Relaxed structures: amorphous Zn52Ge28W20 oxide

A learned potential made each cell by melting and quenching, and DFT then relaxed it at 0 K.

A cell of the glass, with its volume free (Ge10O64W8Zn20), relaxed in r2SCAN+rVV10:
102
Lattice="11.0685 0 0 0 11.0685 0 0 0 11.0685" pbc="T T T"
O 6.292 3.286 0.152
O 0.674 3.846 0.179
O 8.113 8.612 0.245
O 8.983 2.334 0.336
O 2.498 8.999 0.441
O 10.538 10.5 0.375
Ge 2.216 4.701 0.734
Zn 1.257 7.408 0.847
W 1.368 10.329 0.756
O 9.284 4.994 0.866
O 5.282 7.784 1.143
W 9.568 8.838 1.245
Zn 9.52 0.842 1.422
Zn 7.681 3.58 1.385
Zn 1.081 2.099 1.588
O 2.43 3.397 1.955
O 1.313 5.81 2.026
O 2.104 0.197 2.103
O 5.025 2.37 2.125
O 4.086 5.201 2.063
O 7.05 5.584 2.126
O 0.502 9.087 2.064
W 5.458 6.43 2.254
O 9.003 10.267 2.359
O 9.482 7.545 2.455
O 10.722 1.657 2.665
Zn 8.81 5.811 3.033
W 4 3.329 3.093
O 7.931 3.087 3.236
O 10.27 4.658 3.685
Ge 0.802 5.425 3.692
O 5.337 7.189 3.813
Zn 9.846 2.776 3.889
Zn 2.871 0.056 3.979
O 3.232 2.061 4.027
Zn 0.914 8.783 4.011
O 4.883 10.973 4.067
O 5.348 4.089 4.217
O 2.685 9.256 4.222
Zn 9.275 10.601 4.275
O 2.004 4.429 4.469
O 0.536 6.925 4.53
Ge 6.864 3.234 4.614
O 8.147 6.706 4.684
O 7.427 10.206 4.684
Zn 3.977 8.14 4.923
O 9.584 1.256 5.18
O 10.415 9.316 5.198
Zn 9.877 7.437 5.269
O 6.569 1.708 5.395
W 5.95 10.78 5.445
Zn 1.69 2.769 5.477
O 1.847 0.833 5.681
O 3.616 6.459 5.757
O 7.701 4.121 5.884
O 5.245 9.173 6.079
Ge 7.83 5.887 6.2
O 3.351 3.445 6.45
O 11.007 3.143 6.538
O 4.665 0.785 6.783
Ge 10.021 1.711 6.796
W 3.076 5.164 6.85
O 9.441 6.254 6.929
Ge 2.949 0.641 7.028
Zn 10.548 9.662 7.078
Zn 10.679 4.886 7.295
O 6.58 6.368 7.256
O 7.001 10.939 7.278
Zn 6.462 1.825 7.38
O 1.412 5.452 7.376
O 2.869 9.966 7.368
O 8.547 1.965 7.748
O 10.892 0.431 7.752
O 0.604 8.252 7.941
Zn 4.894 8.896 7.925
O 4.052 5.355 8.331
O 9.066 9.098 8.305
O 2.309 1.592 8.391
O 5.707 3.163 8.549
Zn 6.125 5.168 8.621
Ge 2.036 9.005 8.583
Ge 7.671 10.108 8.673
O 3.464 8.084 8.964
Zn 10.188 7.635 9.122
O 6.302 9.142 9.203
Ge 0.885 1.007 9.257
O 10.622 2.304 9.437
O 10.475 5.602 9.434
O 8.551 3.783 9.492
Ge 8.794 1.944 9.58
O 1.323 10.265 9.652
O 8.073 0.344 9.844
Zn 3.972 6.503 9.997
W 4.931 2.818 10.208
O 4.693 1.123 10.306
O 5.822 6.076 10.277
W 10.064 4.265 10.537
Zn 6.524 7.809 10.598
O 3.439 3.762 10.68
O 2.323 6.151 10.836
O 1.402 1.107 10.993
O 10.652 7.91 10.996

A cell of the glass, with its volume free (Ge10O64W8Zn20), relaxed in r2SCAN+rVV10:
102
Lattice="11.1121 0 0 0 11.1121 0 0 0 11.1121" pbc="T T T"
Zn 6.54 8.974 0.018
O 8.338 0.893 0.122
O 8.099 7.75 0.17
W 4.376 6.069 0.285
Ge 1.939 3.229 0.52
O 1.407 10.384 0.494
O 5.244 7.593 0.64
Zn 2.123 8.613 0.677
O 0.783 1.869 0.896
O 5.487 4.892 1.034
O 2.846 6.756 1.229
O 9.856 5.94 1.283
O 5.699 1.005 1.382
Zn 5.326 2.925 1.374
O 3.338 2.746 1.609
Ge 0.857 0.369 1.759
Zn 9.203 1.62 1.775
O 7.084 9.874 1.752
Zn 8.257 7.013 1.938
O 9.999 3.315 2.034
O 1.464 4.264 2.086
O 10.31 0.026 2.287
W 10.728 4.891 2.412
O 2.657 8.715 2.723
W 6.753 0.051 2.942
O 7.618 1.652 2.93
O 0.732 6.579 3.016
Ge 2.44 6.911 3
O 1.949 0.292 3.125
Ge 3.315 3.736 3.088
O 5.059 3.36 3.343
O 7.421 6.048 3.447
O 3.564 5.531 3.508
Zn 9.764 9.75 3.642
O 9.152 7.839 3.672
Zn 6.178 4.747 3.823
O 5.253 10.918 3.836
O 10.001 5.139 4.003
Ge 2.025 9.874 3.969
O 2.44 2.864 4.333
O 7.975 10.492 4.262
O 0.419 9.314 4.391
Zn 0.358 7.403 4.826
O 2.372 7.231 4.881
W 8.559 6.575 5.001
O 4.909 7.689 5
Zn 4.938 9.645 5.389
O 3.014 10.034 5.372
W 3.922 6.361 5.642
O 5.259 5.058 5.694
O 8.758 1.556 5.76
O 8.154 4.874 5.8
O 0.129 3.244 5.876
W 1.854 3.208 6.042
O 2.489 4.917 5.975
O 10.16 6.814 6.045
O 7.488 7.499 5.986
W 8.151 11.073 6.247
O 9.508 9.896 6.314
O 6.338 10.615 6.292
Zn 9.173 3.288 6.535
O 2.327 1.485 6.641
Zn 6.632 4.668 7.038
Zn 2.443 9.841 7.174
O 3.833 6.857 7.354
O 4.318 9.376 7.663
O 7.434 2.96 7.762
Zn 10.418 5.948 7.828
O 0.946 8.787 7.781
Zn 10.043 8.905 7.839
O 2.406 3.404 7.988
O 7.963 0.193 8.053
O 10.175 4.076 8.083
Zn 5.78 10.624 8.225
O 4.665 1.285 8.284
O 1.212 6.188 8.389
W 2.963 1.597 8.528
Ge 4.521 7.916 8.714
O 2.152 11.089 8.724
O 9.418 7.302 8.767
O 6.926 5.193 8.971
Ge 1.402 7.755 9.128
O 6.201 8.231 9.109
O 10.712 1.523 9.275
Zn 2.131 4.83 9.272
Ge 7.407 3.552 9.41
Zn 7.629 6.919 9.426
Zn 9.107 0.365 9.561
Ge 10.425 3.215 9.603
O 4.549 6.19 9.597
O 10.139 9.874 9.603
O 3.026 8.243 9.745
Zn 0.607 10.959 9.923
O 6.078 10.658 10.143
O 2.752 2.144 10.228
O 6.23 2.631 10.431
O 8.866 3.503 10.406
O 0.641 3.978 10.474
Zn 9.853 8.166 10.612
O 0.636 7.804 10.702
O 3.04 4.613 10.93
Ge 6.607 0.954 10.996

A cell of the glass, with its volume free (Ge10O64W8Zn20), relaxed in r2SCAN+rVV10:
102
Lattice="11.088 0 0 0 11.088 0 0 0 11.088" pbc="T T T"
O 7.675 5.635 0.123
Zn 2.45 6.353 0.211
O 9.467 7.736 0.328
W 11.051 8.528 0.517
O 4.213 4.394 0.81
O 2.43 0.461 0.866
Zn 10.554 4.387 0.896
O 10.828 2.384 0.984
O 7.439 0.105 1.271
O 1.234 5.156 1.263
Zn 4.311 0.473 1.364
O 4.336 9.027 1.418
W 1.358 1.907 1.505
O 10.031 10.059 1.583
W 7.404 5.615 1.871
O 5.856 6.66 1.886
O 2.957 6.742 2.141
O 0.67 8.149 2.105
Ge 4.723 3.635 2.335
O 9.091 4.552 2.306
O 4.68 1.939 2.449
Ge 4.448 7.595 2.441
O 6.448 4.142 2.471
O 1.945 3.106 2.728
O 0.691 0.689 2.775
Ge 2.117 5.115 2.784
O 8.223 6.817 2.978
W 10.15 10.869 3.156
O 3.806 4.714 3.449
O 9.293 1.325 3.464
Zn 8.921 3.123 3.818
Zn 9.995 5.709 3.822
O 8.482 9.954 3.848
O 0.962 5.686 3.983
Zn 0.719 7.873 4.039
O 4.788 8.091 4.061
O 11.028 9.917 4.416
Zn 8.16 7.94 4.527
O 6.176 0.596 4.728
O 7.379 3.279 5.035
O 10.101 7.354 4.951
Ge 7.473 10.584 5.141
O 9.829 4.258 5.173
O 2.107 8.245 5.207
O 4.581 2.905 5.341
O 2.681 0.283 5.431
Zn 2.708 2.109 5.514
Ge 6.117 2.183 5.499
Ge 3.743 7.953 5.497
Zn 3.889 4.722 5.61
O 6.957 8.995 5.667
O 2.215 3.847 5.86
Zn 0.524 4.593 5.856
O 8.112 6.466 6.165
O 4.343 6.47 6.254
Zn 0.066 10.15 6.307
O 8.358 0.286 6.442
Zn 8.213 4.454 6.37
O 0.136 1.045 6.543
O 4.187 9.296 6.633
Ge 2.912 10.557 6.931
W 9.613 7.185 6.955
O 9.83 8.949 7.06
O 6.319 1.975 7.3
O 11.073 6.139 7.272
Zn 6.063 9.051 7.34
O 1.461 9.763 7.568
O 0.326 3.595 7.837
Ge 7.594 0.873 7.967
O 2.597 7.011 8.015
W 10.903 1.904 8.053
O 4.775 4.793 8.095
O 3.244 0.604 8.232
O 7.75 4.276 8.196
O 5.645 7.498 8.319
O 9.125 1.753 8.37
O 6.435 10.615 8.376
W 4.218 6.435 8.509
Zn 6.141 3.514 8.699
O 8.875 7.017 8.656
Zn 0.791 5.195 9.022
Zn 1.688 8.464 8.959
Zn 4.894 0.817 9.073
O 0.712 1.17 9.354
Zn 8.759 5.125 9.492
O 2.735 5.05 9.66
O 7.172 1.36 9.797
O 4.749 2.675 9.765
O 3.251 9.409 9.777
O 8.604 10.027 10.045
Zn 2.118 11.046 10.021
Zn 8.11 8.044 10.059
O 10.437 4.816 10.179
O 4.213 7.057 10.391
Ge 3.483 3.641 10.466
O 0.992 7.383 10.466
O 6.428 8.855 10.627
O 0.513 9.903 10.595
Ge 4.622 8.887 10.734
W 7.141 10.808 10.714
O 5.112 10.879 10.831
O 2.113 2.765 11.036
